Relaxed structures from a DFT study of these cases:
- HCOOH adsorbed on amorphous Al2O3 with 7.2 OH per nm²
- the reaction HCOOH → CHO2* + H* on amorphous Al2O3 with 7.2 OH per nm²
- the reaction OH* + HCOOH → O2CH* + H2O on amorphous Al2O3 with 7.2 OH per nm²
- the reaction HCOOH → O2CH* + H* (by O-H scission) on amorphous Al2O3 with 7.2 OH per nm²

They can include metastable forms and reference structures, such as a clean host or a free molecule. Learned potentials proposed many of the starting structures, and made any amorphous part.

A slab (Al36CH16O63), relaxed in r2SCAN+rVV10 with the first 52 atoms held:
116
Lattice="10.3634 0 0 -0.0736 10.699 0 0 0 30" pbc="T T F"
H 0.559 4.656 6
H 9.607 0.713 6.198
H 5.632 10.403 6.731
O 0.467 5.129 6.828
O 9.748 10.666 6.761
H 9.216 6.821 7.071
O 5.081 10.394 7.52
H 5.85 3.325 7.611
H 1.074 0.032 7.696
O 8.667 6.339 7.703
O 9.895 2.857 7.856
O 7.309 9.059 7.923
O 7.394 1.112 8.008
O 5.21 2.731 8.013
O 2.407 3.369 8.13
Al 9.449 4.684 8.081
Al 1.776 5.05 8.104
O 2.843 6.349 8.106
Al 8.641 10.293 8.097
O 1.708 0.529 8.281
Al 1.059 2.227 8.485
Al 5.694 1.061 8.626
O 7.882 4.029 8.639
O 9.609 8.793 8.656
Al 8.473 2.212 8.85
Al 5.698 9.097 8.78
Al 8.071 7.672 8.858
O 3.776 9.044 9.201
Al 3.864 3.176 9.336
O 0.419 4.942 9.326
O 9.387 0.712 9.424
Al 3.141 7.388 9.432
O 4.031 1.361 9.509
O 6.329 7.542 9.528
Al 2.936 10.63 9.5
O 5.972 10.427 9.972
Al 6.879 4.149 10.114
O 0.801 2.328 10.245
O 5.134 4.168 10.174
Al 10.305 8.272 10.16
O 1.593 7.613 10.329
O 9.011 7.104 10.36
O 7.605 2.534 10.503
O 2.728 4.054 10.619
Al 0.226 0.58 10.739
O 4.096 6.629 10.674
Al 0.954 4.024 10.782
O 1.936 10.629 10.955
O 7.274 5.504 11.122
Al 5.875 6.843 11.183
O 9.971 9.604 11.252
Al 4.009 4.947 11.604
Al 5.902 10.109 11.645
Al 8.885 5.946 11.706
O 10.044 4.541 11.945
Al 8.024 1.807 12.079
Al 1.993 7.27 12.08
O 9.752 1.323 12.217
O 6.378 8.433 12.206
O 4.398 10.538 12.496
O 6.902 0.548 12.573
O 2.47 5.645 12.562
O 5.236 5.967 12.621
O 0.285 7.45 12.668
Al 2.565 10.383 12.681
O 4.512 3.562 12.771
Al 10.095 9.134 12.901
O 2.763 8.527 13.051
O 7.67 3.078 13.23
O 2.307 1.434 13.32
O 8.631 5.996 13.487
O 0.901 10.222 13.52
Al 0.433 1.203 13.693
Al 3.497 2.586 13.834
Al 6.024 3.345 13.775
Al 9.599 4.432 13.799
Al 7.067 8.443 13.896
Al 5.345 0.219 14.044
O 8.813 8.686 13.991
Al 2.255 5.355 14.302
Al 5.157 6.116 14.331
O 0.234 2.916 14.37
Al 9.941 7.032 14.439
O 5.079 1.905 14.503
O 0.54 5.5 14.535
H 1.222 3.276 14.642
O 2.552 3.708 14.785
O 6.613 9.965 14.777
O 6.009 4.676 14.926
O 3.501 6.539 14.869
O 6.478 7.131 14.887
Al 2.858 8.309 14.916
O 3.877 9.988 14.902
O 9.477 0.865 14.958
O 1.008 8.031 15.156
O 8.63 4.171 15.348
Al 7.542 5.615 15.542
Al 9.092 2.506 15.648
Al 8.072 10.583 15.604
H 3.886 10.016 15.877
O 8.935 6.797 15.952
H 0.912 8.198 16.103
O 7.63 1.547 16.277
H 8.676 7.633 16.389
H 6.795 1.865 16.625
O 3.012 8.565 16.689
O 8.476 9.425 16.827
H 0.426 3.224 17.225
H 3.351 7.844 17.219
O 9.939 2.774 17.277
O 7.002 5.515 17.302
H 8.901 9.698 17.639
H 9.28 3.429 17.791
C 7.43 5.009 18.38
O 8.339 4.176 18.55
H 6.905 5.355 19.285

A slab (Al36CH16O63), relaxed in r2SCAN+rVV10 with the first 52 atoms held:
116
Lattice="10.3634 0 0 -0.0736 10.699 0 0 0 30" pbc="T T F"
H 0.559 4.656 6
H 9.607 0.713 6.198
H 5.632 10.403 6.731
O 0.467 5.129 6.828
O 9.748 10.666 6.761
H 9.216 6.821 7.071
O 5.081 10.394 7.52
H 5.85 3.325 7.611
H 1.074 0.032 7.696
O 8.667 6.339 7.703
O 9.895 2.857 7.856
O 7.309 9.059 7.923
O 7.394 1.112 8.008
O 5.21 2.731 8.013
O 2.407 3.369 8.13
Al 9.449 4.684 8.081
Al 1.776 5.05 8.104
O 2.843 6.349 8.106
Al 8.641 10.293 8.097
O 1.708 0.529 8.281
Al 1.059 2.227 8.485
Al 5.694 1.061 8.626
O 7.882 4.029 8.639
O 9.609 8.793 8.656
Al 8.473 2.212 8.85
Al 5.698 9.097 8.78
Al 8.071 7.672 8.858
O 3.776 9.044 9.201
Al 3.864 3.176 9.336
O 0.419 4.942 9.326
O 9.387 0.712 9.424
Al 3.141 7.388 9.432
O 4.031 1.361 9.509
O 6.329 7.542 9.528
Al 2.936 10.63 9.5
O 5.972 10.427 9.972
Al 6.879 4.149 10.114
O 0.801 2.328 10.245
O 5.134 4.168 10.174
Al 10.305 8.272 10.16
O 1.593 7.613 10.329
O 9.011 7.104 10.36
O 7.605 2.534 10.503
O 2.728 4.054 10.619
Al 0.226 0.58 10.739
O 4.096 6.629 10.674
Al 0.954 4.024 10.782
O 1.936 10.629 10.955
O 7.274 5.504 11.122
Al 5.875 6.843 11.183
O 9.971 9.604 11.252
Al 4.009 4.947 11.604
Al 5.902 10.109 11.646
Al 8.885 5.945 11.705
O 10.044 4.541 11.945
Al 8.025 1.807 12.079
Al 1.993 7.27 12.081
O 9.753 1.323 12.217
O 6.377 8.433 12.206
O 4.398 10.537 12.497
O 6.903 0.547 12.573
O 2.469 5.645 12.561
O 5.236 5.967 12.62
O 0.286 7.451 12.669
Al 2.565 10.383 12.681
O 4.512 3.561 12.771
Al 10.094 9.135 12.901
O 2.763 8.526 13.052
O 7.671 3.077 13.231
O 2.307 1.434 13.32
O 8.631 5.997 13.486
O 0.901 10.221 13.52
Al 0.433 1.203 13.693
Al 3.497 2.586 13.835
Al 6.024 3.343 13.775
Al 9.599 4.433 13.798
Al 7.067 8.442 13.895
Al 5.343 0.218 14.046
O 8.812 8.687 13.991
Al 2.255 5.354 14.301
Al 5.157 6.115 14.331
O 0.234 2.916 14.369
Al 9.941 7.032 14.439
O 5.079 1.905 14.503
O 0.54 5.5 14.536
H 1.219 3.275 14.643
O 2.553 3.709 14.786
O 6.611 9.963 14.777
O 6.01 4.675 14.925
O 3.501 6.539 14.868
O 6.477 7.13 14.887
Al 2.858 8.308 14.917
O 3.875 9.988 14.904
O 9.476 0.865 14.956
O 1.008 8.031 15.158
O 8.63 4.172 15.348
Al 7.541 5.615 15.543
Al 9.09 2.506 15.645
Al 8.072 10.582 15.601
H 3.883 10.016 15.879
O 8.934 6.797 15.952
H 0.915 8.189 16.106
O 7.628 1.547 16.273
H 8.676 7.634 16.39
H 6.796 1.864 16.628
O 3.011 8.559 16.691
O 8.475 9.427 16.827
H 0.414 3.24 17.224
H 3.371 7.845 17.216
O 9.935 2.773 17.276
O 6.995 5.515 17.302
H 8.91 9.704 17.633
H 9.264 3.414 17.791
C 7.396 4.978 18.375
O 8.297 4.138 18.543
H 6.85 5.3 19.277

A slab (Al36CH16O63), relaxed in r2SCAN+rVV10 with the first 52 atoms held:
116
Lattice="10.3634 0 0 -0.0736 10.699 0 0 0 30" pbc="T T F"
H 0.559 4.656 6
H 9.607 0.713 6.198
H 5.632 10.403 6.731
O 0.467 5.129 6.828
O 9.748 10.666 6.761
H 9.216 6.821 7.071
O 5.081 10.394 7.52
H 5.85 3.325 7.611
H 1.074 0.032 7.696
O 8.667 6.339 7.703
O 9.895 2.857 7.856
O 7.309 9.059 7.923
O 7.394 1.112 8.008
O 5.21 2.731 8.013
O 2.407 3.369 8.13
Al 9.449 4.684 8.081
Al 1.776 5.05 8.104
O 2.843 6.349 8.106
Al 8.641 10.293 8.097
O 1.708 0.529 8.281
Al 1.059 2.227 8.485
Al 5.694 1.061 8.626
O 7.882 4.029 8.639
O 9.609 8.793 8.656
Al 8.473 2.212 8.85
Al 5.698 9.097 8.78
Al 8.071 7.672 8.858
O 3.776 9.044 9.201
Al 3.864 3.176 9.336
O 0.419 4.942 9.326
O 9.387 0.712 9.424
Al 3.141 7.388 9.432
O 4.031 1.361 9.509
O 6.329 7.542 9.528
Al 2.936 10.63 9.5
O 5.972 10.427 9.972
Al 6.879 4.149 10.114
O 0.801 2.328 10.245
O 5.134 4.168 10.174
Al 10.305 8.272 10.16
O 1.593 7.613 10.329
O 9.011 7.104 10.36
O 7.605 2.534 10.503
O 2.728 4.054 10.619
Al 0.226 0.58 10.739
O 4.096 6.629 10.674
Al 0.954 4.024 10.782
O 1.936 10.629 10.955
O 7.274 5.504 11.122
Al 5.875 6.843 11.183
O 9.971 9.604 11.252
Al 4.009 4.947 11.604
Al 5.912 10.124 11.639
Al 8.888 5.93 11.699
O 10.069 4.565 11.963
Al 8.018 1.811 12.089
Al 1.983 7.278 12.075
O 9.739 1.315 12.212
O 6.366 8.438 12.178
O 4.403 10.55 12.454
O 6.937 0.519 12.577
O 2.456 5.645 12.558
O 5.236 5.966 12.615
O 0.283 7.464 12.703
Al 2.568 10.401 12.734
O 4.47 3.611 12.821
Al 10.082 9.17 12.905
O 2.767 8.505 13.053
O 2.259 1.489 13.245
O 7.591 3.096 13.194
O 8.626 5.955 13.507
O 0.892 10.24 13.544
Al 0.387 1.231 13.731
Al 3.467 2.563 13.798
Al 5.992 3.333 13.807
Al 9.707 4.377 13.833
Al 7.045 8.512 13.851
Al 5.249 0.219 14.049
O 8.794 8.657 13.966
Al 2.247 5.407 14.288
Al 5.128 6.141 14.315
O 0.159 2.89 14.382
O 5.019 1.909 14.493
Al 9.957 7.078 14.463
O 0.552 5.541 14.572
O 3.575 10.173 14.743
O 2.57 3.733 14.826
O 6.484 7.147 14.789
O 6.498 9.956 14.778
H 1.64 3.346 14.925
O 6.028 4.72 14.931
O 3.492 6.541 14.869
Al 2.854 8.374 14.918
O 9.392 0.823 14.953
Al 7.636 5.66 15.083
O 1.008 8.063 15.22
O 8.626 4.196 15.351
H 3.227 0.009 15.476
Al 7.949 10.646 15.622
Al 9.129 2.512 15.672
O 8.847 6.79 15.94
O 7.512 1.613 16.174
H 0.905 8.216 16.166
O 2.19 0.935 16.332
H 8.536 7.635 16.33
O 3.207 8.533 16.644
H 6.818 1.906 16.764
O 8.316 9.446 16.824
H 3.343 7.715 17.123
O 9.932 2.576 17.255
C 1.917 0.421 17.422
H 8.911 9.686 17.537
H 10.19 3.45 17.554
H 0.355 1.564 17.753
H 2.457 10.303 17.819
O 0.916 0.746 18.169

A slab (Al36CH16O63), relaxed in r2SCAN+rVV10 with the first 52 atoms held:
116
Lattice="10.3634 0 0 -0.0736 10.699 0 0 0 30" pbc="T T F"
H 0.559 4.656 6
H 9.607 0.713 6.198
H 5.632 10.403 6.731
O 0.467 5.129 6.828
O 9.748 10.666 6.761
H 9.216 6.821 7.071
O 5.081 10.394 7.52
H 5.85 3.325 7.611
H 1.074 0.032 7.696
O 8.667 6.339 7.703
O 9.895 2.857 7.856
O 7.309 9.059 7.923
O 7.394 1.112 8.008
O 5.21 2.731 8.013
O 2.407 3.369 8.13
Al 9.449 4.684 8.081
Al 1.776 5.05 8.104
O 2.843 6.349 8.106
Al 8.641 10.293 8.097
O 1.708 0.529 8.281
Al 1.059 2.227 8.485
Al 5.694 1.061 8.626
O 7.882 4.029 8.639
O 9.609 8.793 8.656
Al 8.473 2.212 8.85
Al 5.698 9.097 8.78
Al 8.071 7.672 8.858
O 3.776 9.044 9.201
Al 3.864 3.176 9.336
O 0.419 4.942 9.326
O 9.387 0.712 9.424
Al 3.141 7.388 9.432
O 4.031 1.361 9.509
O 6.329 7.542 9.528
Al 2.936 10.63 9.5
O 5.972 10.427 9.972
Al 6.879 4.149 10.114
O 0.801 2.328 10.245
O 5.134 4.168 10.174
Al 10.305 8.272 10.16
O 1.593 7.613 10.329
O 9.011 7.104 10.36
O 7.605 2.534 10.503
O 2.728 4.054 10.619
Al 0.226 0.58 10.739
O 4.096 6.629 10.674
Al 0.954 4.024 10.782
O 1.936 10.629 10.955
O 7.274 5.504 11.122
Al 5.875 6.843 11.183
O 9.971 9.604 11.252
Al 4.009 4.947 11.604
Al 5.895 10.113 11.637
Al 8.887 5.935 11.705
O 10.06 4.555 11.959
Al 8.004 1.819 12.091
Al 1.991 7.265 12.08
O 9.731 1.323 12.211
O 6.376 8.444 12.189
O 4.389 10.528 12.475
O 6.881 0.553 12.578
O 2.467 5.642 12.561
O 5.235 5.969 12.617
O 0.287 7.442 12.693
Al 2.556 10.402 12.714
O 4.504 3.578 12.774
Al 10.09 9.135 12.896
O 2.758 8.522 13.053
O 7.61 3.114 13.187
O 2.281 1.448 13.299
O 8.621 5.943 13.511
O 0.875 10.227 13.546
Al 0.376 1.207 13.712
Al 3.468 2.599 13.817
Al 5.998 3.336 13.793
Al 9.686 4.392 13.82
Al 7.06 8.511 13.875
Al 5.319 0.253 14.012
O 8.812 8.637 13.961
O 0.283 2.919 14.34
Al 2.265 5.347 14.304
Al 5.133 6.133 14.32
O 5.037 1.915 14.494
Al 9.988 7.077 14.501
O 0.555 5.535 14.555
H 1.227 3.245 14.669
O 2.604 3.734 14.802
O 6.484 7.147 14.798
O 6.546 9.985 14.774
O 3.682 10.105 14.834
O 9.376 0.915 14.939
O 6.048 4.718 14.923
O 3.491 6.552 14.856
Al 2.864 8.323 14.899
Al 7.646 5.65 15.091
O 8.653 4.158 15.34
O 1.041 8.063 15.251
H 3.487 10.534 15.682
Al 7.981 10.656 15.656
Al 9.125 2.517 15.843
O 8.846 6.774 15.943
H 0.839 8.502 16.109
O 7.546 1.59 16.312
H 8.533 7.624 16.332
O 3.333 8.436 16.662
O 8.349 9.406 16.78
H 6.947 1.792 17.032
H 3.165 7.651 17.187
O 10.097 2.517 17.267
H 2.948 9.537 17.267
H 9.187 9.515 17.262
O 0.611 9.573 17.503
H 0.092 3.352 17.568
O 2.616 10.556 17.582
C 1.325 10.553 17.725
H 0.969 0.811 18.044

A slab (Al36CH16O63), relaxed in r2SCAN+rVV10 with the first 52 atoms held:
116
Lattice="10.3634 0 0 -0.0736 10.699 0 0 0 30" pbc="T T F"
H 0.559 4.656 6
H 9.607 0.713 6.198
H 5.632 10.403 6.731
O 0.467 5.129 6.828
O 9.748 10.666 6.761
H 9.216 6.821 7.071
O 5.081 10.394 7.52
H 5.85 3.325 7.611
H 1.074 0.032 7.696
O 8.667 6.339 7.703
O 9.895 2.857 7.856
O 7.309 9.059 7.923
O 7.394 1.112 8.008
O 5.21 2.731 8.013
O 2.407 3.369 8.13
Al 9.449 4.684 8.081
Al 1.776 5.05 8.104
O 2.843 6.349 8.106
Al 8.641 10.293 8.097
O 1.708 0.529 8.281
Al 1.059 2.227 8.485
Al 5.694 1.061 8.626
O 7.882 4.029 8.639
O 9.609 8.793 8.656
Al 8.473 2.212 8.85
Al 5.698 9.097 8.78
Al 8.071 7.672 8.858
O 3.776 9.044 9.201
Al 3.864 3.176 9.336
O 0.419 4.942 9.326
O 9.387 0.712 9.424
Al 3.141 7.388 9.432
O 4.031 1.361 9.509
O 6.329 7.542 9.528
Al 2.936 10.63 9.5
O 5.972 10.427 9.972
Al 6.879 4.149 10.114
O 0.801 2.328 10.245
O 5.134 4.168 10.174
Al 10.305 8.272 10.16
O 1.593 7.613 10.329
O 9.011 7.104 10.36
O 7.605 2.534 10.503
O 2.728 4.054 10.619
Al 0.226 0.58 10.739
O 4.096 6.629 10.674
Al 0.954 4.024 10.782
O 1.936 10.629 10.955
O 7.274 5.504 11.122
Al 5.875 6.843 11.183
O 9.971 9.604 11.252
Al 4.009 4.947 11.604
Al 5.887 10.112 11.635
Al 8.889 5.929 11.71
O 10.072 4.561 11.963
Al 7.996 1.819 12.094
Al 1.993 7.275 12.076
O 9.714 1.309 12.201
O 6.373 8.447 12.19
O 4.381 10.539 12.471
O 6.861 0.556 12.585
O 2.467 5.645 12.558
O 5.235 5.972 12.616
O 0.3 7.453 12.7
Al 2.551 10.405 12.713
O 4.482 3.612 12.814
Al 10.095 9.148 12.901
O 2.771 8.518 13.057
O 7.584 3.112 13.183
O 2.272 1.465 13.274
O 8.634 5.943 13.515
O 0.885 10.243 13.538
Al 0.35 1.228 13.716
Al 3.48 2.562 13.782
Al 5.999 3.344 13.821
Al 9.709 4.373 13.843
Al 7.067 8.518 13.875
Al 5.335 0.254 14.003
O 8.817 8.631 13.955
Al 2.254 5.389 14.288
Al 5.146 6.145 14.318
O 0.197 2.892 14.363
O 5.023 1.916 14.493
Al 9.981 7.084 14.496
O 0.564 5.543 14.572
H 1.598 3.337 14.84
O 2.56 3.711 14.806
O 6.492 7.152 14.796
O 6.544 9.983 14.778
O 3.678 10.123 14.823
O 9.389 0.837 14.947
O 6.037 4.728 14.939
O 3.497 6.535 14.863
Al 2.868 8.336 14.903
Al 7.657 5.653 15.1
O 1.048 8.067 15.248
O 8.644 4.177 15.355
H 3.493 10.545 15.676
Al 7.97 10.661 15.68
Al 9.199 2.514 15.759
O 8.851 6.791 15.945
H 0.847 8.475 16.121
O 7.549 1.624 16.246
H 8.53 7.64 16.333
O 3.349 8.447 16.65
O 8.304 9.404 16.811
H 6.993 1.866 16.987
O 10.1 2.485 17.243
H 3.21 7.654 17.172
H 9.142 9.497 17.293
H 2.913 9.581 17.286
O 0.587 9.524 17.537
H 10.311 3.328 17.644
O 2.564 10.567 17.575
C 1.269 10.531 17.723
H 0.892 0.792 18.005

A slab (Al36CH16O63), relaxed in r2SCAN+rVV10 with the first 52 atoms held:
116
Lattice="10.3634 0 0 -0.0736 10.699 0 0 0 30" pbc="T T F"
H 0.559 4.656 6
H 9.607 0.713 6.198
H 5.632 10.403 6.731
O 0.467 5.129 6.828
O 9.748 10.666 6.761
H 9.216 6.821 7.071
O 5.081 10.394 7.52
H 5.85 3.325 7.611
H 1.074 0.032 7.696
O 8.667 6.339 7.703
O 9.895 2.857 7.856
O 7.309 9.059 7.923
O 7.394 1.112 8.008
O 5.21 2.731 8.013
O 2.407 3.369 8.13
Al 9.449 4.684 8.081
Al 1.776 5.05 8.104
O 2.843 6.349 8.106
Al 8.641 10.293 8.097
O 1.708 0.529 8.281
Al 1.059 2.227 8.485
Al 5.694 1.061 8.626
O 7.882 4.029 8.639
O 9.609 8.793 8.656
Al 8.473 2.212 8.85
Al 5.698 9.097 8.78
Al 8.071 7.672 8.858
O 3.776 9.044 9.201
Al 3.864 3.176 9.336
O 0.419 4.942 9.326
O 9.387 0.712 9.424
Al 3.141 7.388 9.432
O 4.031 1.361 9.509
O 6.329 7.542 9.528
Al 2.936 10.63 9.5
O 5.972 10.427 9.972
Al 6.879 4.149 10.114
O 0.801 2.328 10.245
O 5.134 4.168 10.174
Al 10.305 8.272 10.16
O 1.593 7.613 10.329
O 9.011 7.104 10.36
O 7.605 2.534 10.503
O 2.728 4.054 10.619
Al 0.226 0.58 10.739
O 4.096 6.629 10.674
Al 0.954 4.024 10.782
O 1.936 10.629 10.955
O 7.274 5.504 11.122
Al 5.875 6.843 11.183
O 9.971 9.604 11.252
Al 4.009 4.947 11.604
Al 5.927 10.115 11.65
Al 8.88 5.945 11.703
O 10.041 4.551 11.943
Al 8.049 1.808 12.071
Al 1.983 7.277 12.09
O 9.774 1.325 12.215
O 6.387 8.419 12.186
O 4.412 10.528 12.499
O 6.96 0.532 12.557
O 2.463 5.649 12.56
O 5.235 5.966 12.623
O 0.271 7.487 12.706
Al 2.573 10.378 12.679
O 4.534 3.552 12.758
Al 10.075 9.17 12.912
O 2.773 8.52 13.059
O 7.699 3.073 13.238
O 2.326 1.436 13.304
O 8.644 6.025 13.489
O 0.919 10.222 13.511
Al 0.469 1.212 13.684
Al 3.508 2.592 13.829
Al 6.039 3.333 13.767
Al 9.603 4.432 13.8
Al 7.035 8.424 13.878
O 8.764 8.853 14.035
Al 5.288 0.197 14.073
O 0.234 2.922 14.34
Al 2.271 5.339 14.304
Al 5.157 6.095 14.335
O 5.088 1.898 14.502
O 0.556 5.492 14.529
Al 9.989 7.012 14.456
H 1.176 3.271 14.663
O 6.532 9.92 14.75
O 2.589 3.711 14.782
O 9.537 0.846 14.946
O 6.025 4.661 14.921
O 3.505 6.535 14.868
O 6.482 7.111 14.881
Al 2.859 8.304 14.926
O 3.792 10.029 14.913
O 1.009 8.043 15.183
O 8.643 4.168 15.357
Al 8.128 10.464 15.42
Al 7.553 5.617 15.54
Al 9.038 2.466 15.605
O 8.942 6.82 15.929
H 3.8 10.064 15.887
O 7.573 1.45 16.105
H 0.896 8.227 16.125
H 6.673 1.738 16.279
H 8.696 7.668 16.359
O 3.066 8.55 16.691
O 8.528 9.421 16.766
O 9.827 2.73 17.25
H 3.307 7.797 17.23
O 7.01 5.553 17.299
H 8.046 9.515 17.588
H 9.956 1.989 17.849
H 9.265 3.474 17.751
C 7.478 5.088 18.382
O 8.427 4.306 18.551
H 6.951 5.432 19.287

A slab (Al36CH16O63), relaxed in r2SCAN+rVV10 with the first 52 atoms held:
116
Lattice="10.3634 0 0 -0.0736 10.699 0 0 0 30" pbc="T T F"
H 0.559 4.656 6
H 9.607 0.713 6.198
H 5.632 10.403 6.731
O 0.467 5.129 6.828
O 9.748 10.666 6.761
H 9.216 6.821 7.071
O 5.081 10.394 7.52
H 5.85 3.325 7.611
H 1.074 0.032 7.696
O 8.667 6.339 7.703
O 9.895 2.857 7.856
O 7.309 9.059 7.923
O 7.394 1.112 8.008
O 5.21 2.731 8.013
O 2.407 3.369 8.13
Al 9.449 4.684 8.081
Al 1.776 5.05 8.104
O 2.843 6.349 8.106
Al 8.641 10.293 8.097
O 1.708 0.529 8.281
Al 1.059 2.227 8.485
Al 5.694 1.061 8.626
O 7.882 4.029 8.639
O 9.609 8.793 8.656
Al 8.473 2.212 8.85
Al 5.698 9.097 8.78
Al 8.071 7.672 8.858
O 3.776 9.044 9.201
Al 3.864 3.176 9.336
O 0.419 4.942 9.326
O 9.387 0.712 9.424
Al 3.141 7.388 9.432
O 4.031 1.361 9.509
O 6.329 7.542 9.528
Al 2.936 10.63 9.5
O 5.972 10.427 9.972
Al 6.879 4.149 10.114
O 0.801 2.328 10.245
O 5.134 4.168 10.174
Al 10.305 8.272 10.16
O 1.593 7.613 10.329
O 9.011 7.104 10.36
O 7.605 2.534 10.503
O 2.728 4.054 10.619
Al 0.226 0.58 10.739
O 4.096 6.629 10.674
Al 0.954 4.024 10.782
O 1.936 10.629 10.955
O 7.274 5.504 11.122
Al 5.875 6.843 11.183
O 9.971 9.604 11.252
Al 4.009 4.947 11.604
Al 8.891 5.946 11.716
Al 5.896 10.142 11.65
O 10.032 4.526 11.921
Al 8.039 1.838 12.1
Al 1.986 7.258 12.069
O 9.737 1.299 12.207
O 6.363 8.46 12.205
O 4.387 10.549 12.508
O 6.864 0.619 12.576
O 2.454 5.628 12.564
O 5.225 5.976 12.613
O 0.269 7.402 12.641
Al 2.555 10.381 12.68
O 4.522 3.585 12.798
Al 10.099 9.108 12.902
O 2.758 8.509 13.045
O 2.295 1.44 13.324
O 7.744 3.138 13.292
O 8.602 5.903 13.506
O 0.909 10.208 13.498
Al 0.388 1.189 13.714
Al 9.546 4.304 13.75
Al 3.528 2.54 13.794
Al 6.052 3.338 13.808
Al 7.057 8.469 13.891
O 8.805 8.582 13.939
Al 5.346 0.217 14.062
O 0.059 2.848 14.346
Al 2.195 5.381 14.294
Al 5.128 6.126 14.313
Al 9.888 6.976 14.411
O 5.085 1.909 14.495
O 0.487 5.433 14.544
O 2.595 3.707 14.81
O 6.631 9.987 14.771
O 6.026 4.703 14.905
O 3.47 6.516 14.866
O 6.423 7.169 14.876
Al 2.831 8.307 14.908
O 3.876 9.979 14.904
O 9.515 0.687 14.994
H 1.696 3.328 14.995
O 0.977 7.973 15.117
O 8.68 4.226 15.583
Al 7.427 5.711 15.601
Al 8.031 10.613 15.703
Al 9.321 2.351 15.765
H 3.866 10.021 15.879
O 8.89 6.79 15.957
H 0.864 8.188 16.053
H 9.364 4.571 16.187
O 7.719 1.594 16.296
H 8.664 7.641 16.4
O 2.957 8.569 16.669
H 7.106 2.128 16.846
O 8.359 9.359 16.859
O 0.001 2.715 17.092
H 3.224 7.849 17.239
O 6.838 5.639 17.313
H 8.722 9.561 17.722
O 6.488 3.45 17.751
H 10.195 2.471 17.999
C 6.419 4.644 18.019
H 5.959 4.958 18.972

A slab (Al36CH14O62), relaxed in r2SCAN+rVV10 with the first 52 atoms held:
113
Lattice="10.3634 0 0 -0.0736 10.699 0 0 0 30" pbc="T T F"
H 0.559 4.656 6
H 9.607 0.713 6.198
H 5.632 10.403 6.731
O 0.467 5.129 6.828
O 9.748 10.666 6.761
H 9.216 6.821 7.071
O 5.081 10.394 7.52
H 5.85 3.325 7.611
H 1.074 0.032 7.696
O 8.667 6.339 7.703
O 9.895 2.857 7.856
O 7.309 9.059 7.923
O 7.394 1.112 8.008
O 5.21 2.731 8.013
O 2.407 3.369 8.13
Al 9.449 4.684 8.081
Al 1.776 5.05 8.104
O 2.843 6.349 8.106
Al 8.641 10.293 8.097
O 1.708 0.529 8.281
Al 1.059 2.227 8.485
Al 5.694 1.061 8.626
O 7.882 4.029 8.639
O 9.609 8.793 8.656
Al 8.473 2.212 8.85
Al 5.698 9.097 8.78
Al 8.071 7.672 8.858
O 3.776 9.044 9.201
Al 3.864 3.176 9.336
O 0.419 4.942 9.326
O 9.387 0.712 9.424
Al 3.141 7.388 9.432
O 4.031 1.361 9.509
O 6.329 7.542 9.528
Al 2.936 10.63 9.5
O 5.972 10.427 9.972
Al 6.879 4.149 10.114
O 0.801 2.328 10.245
O 5.134 4.168 10.174
Al 10.305 8.272 10.16
O 1.593 7.613 10.329
O 9.011 7.104 10.36
O 7.605 2.534 10.503
O 2.728 4.054 10.619
Al 0.226 0.58 10.739
O 4.096 6.629 10.674
Al 0.954 4.024 10.782
O 1.936 10.629 10.955
O 7.274 5.504 11.122
Al 5.875 6.843 11.183
O 9.971 9.604 11.252
Al 4.009 4.947 11.604
Al 5.922 10.088 11.64
Al 8.865 5.956 11.711
O 10.06 4.607 11.918
Al 8.02 1.783 12.067
Al 1.986 7.295 12.101
O 9.747 1.304 12.223
O 6.398 8.399 12.181
O 4.411 10.504 12.479
O 6.959 0.482 12.567
O 2.487 5.672 12.573
O 5.243 5.962 12.628
O 4.523 3.546 12.729
O 0.276 7.527 12.741
Al 2.566 10.397 12.694
Al 10.075 9.214 12.919
O 2.753 8.547 13.075
O 7.607 3.036 13.186
O 2.372 1.422 13.311
O 8.7 6.04 13.517
O 0.886 10.277 13.555
Al 0.453 1.277 13.701
Al 6.008 3.339 13.728
Al 3.529 2.589 13.829
Al 9.801 4.445 13.756
Al 7.041 8.445 13.872
Al 5.298 0.194 14.037
O 8.741 8.997 14.037
O 0.475 3.016 14.064
Al 2.373 5.366 14.326
Al 5.203 6.105 14.342
O 5.095 1.892 14.485
H 1.343 3.299 14.513
Al 10.077 7.027 14.482
O 0.66 5.536 14.56
O 2.762 3.769 14.831
O 6.497 9.893 14.754
O 6.085 4.662 14.903
O 3.57 6.592 14.881
O 6.555 7.096 14.87
Al 2.888 8.346 14.949
O 3.787 10.056 14.903
O 9.493 1.077 15.038
O 8.758 4.134 15.172
O 1.034 8.098 15.21
Al 8.144 10.469 15.346
Al 7.675 5.592 15.369
Al 8.682 2.516 15.785
O 8.984 6.829 15.913
H 3.8 10.136 15.874
O 7.354 1.347 16.056
H 6.413 1.526 16.139
H 0.895 8.348 16.133
H 8.721 7.668 16.355
O 3.095 8.594 16.71
O 8.598 9.441 16.689
O 7.499 5.066 17.245
H 3.274 7.842 17.272
O 8.683 3.139 17.531
H 8.382 9.705 17.583
C 8.1 4.205 17.923
H 8.123 4.359 19.009
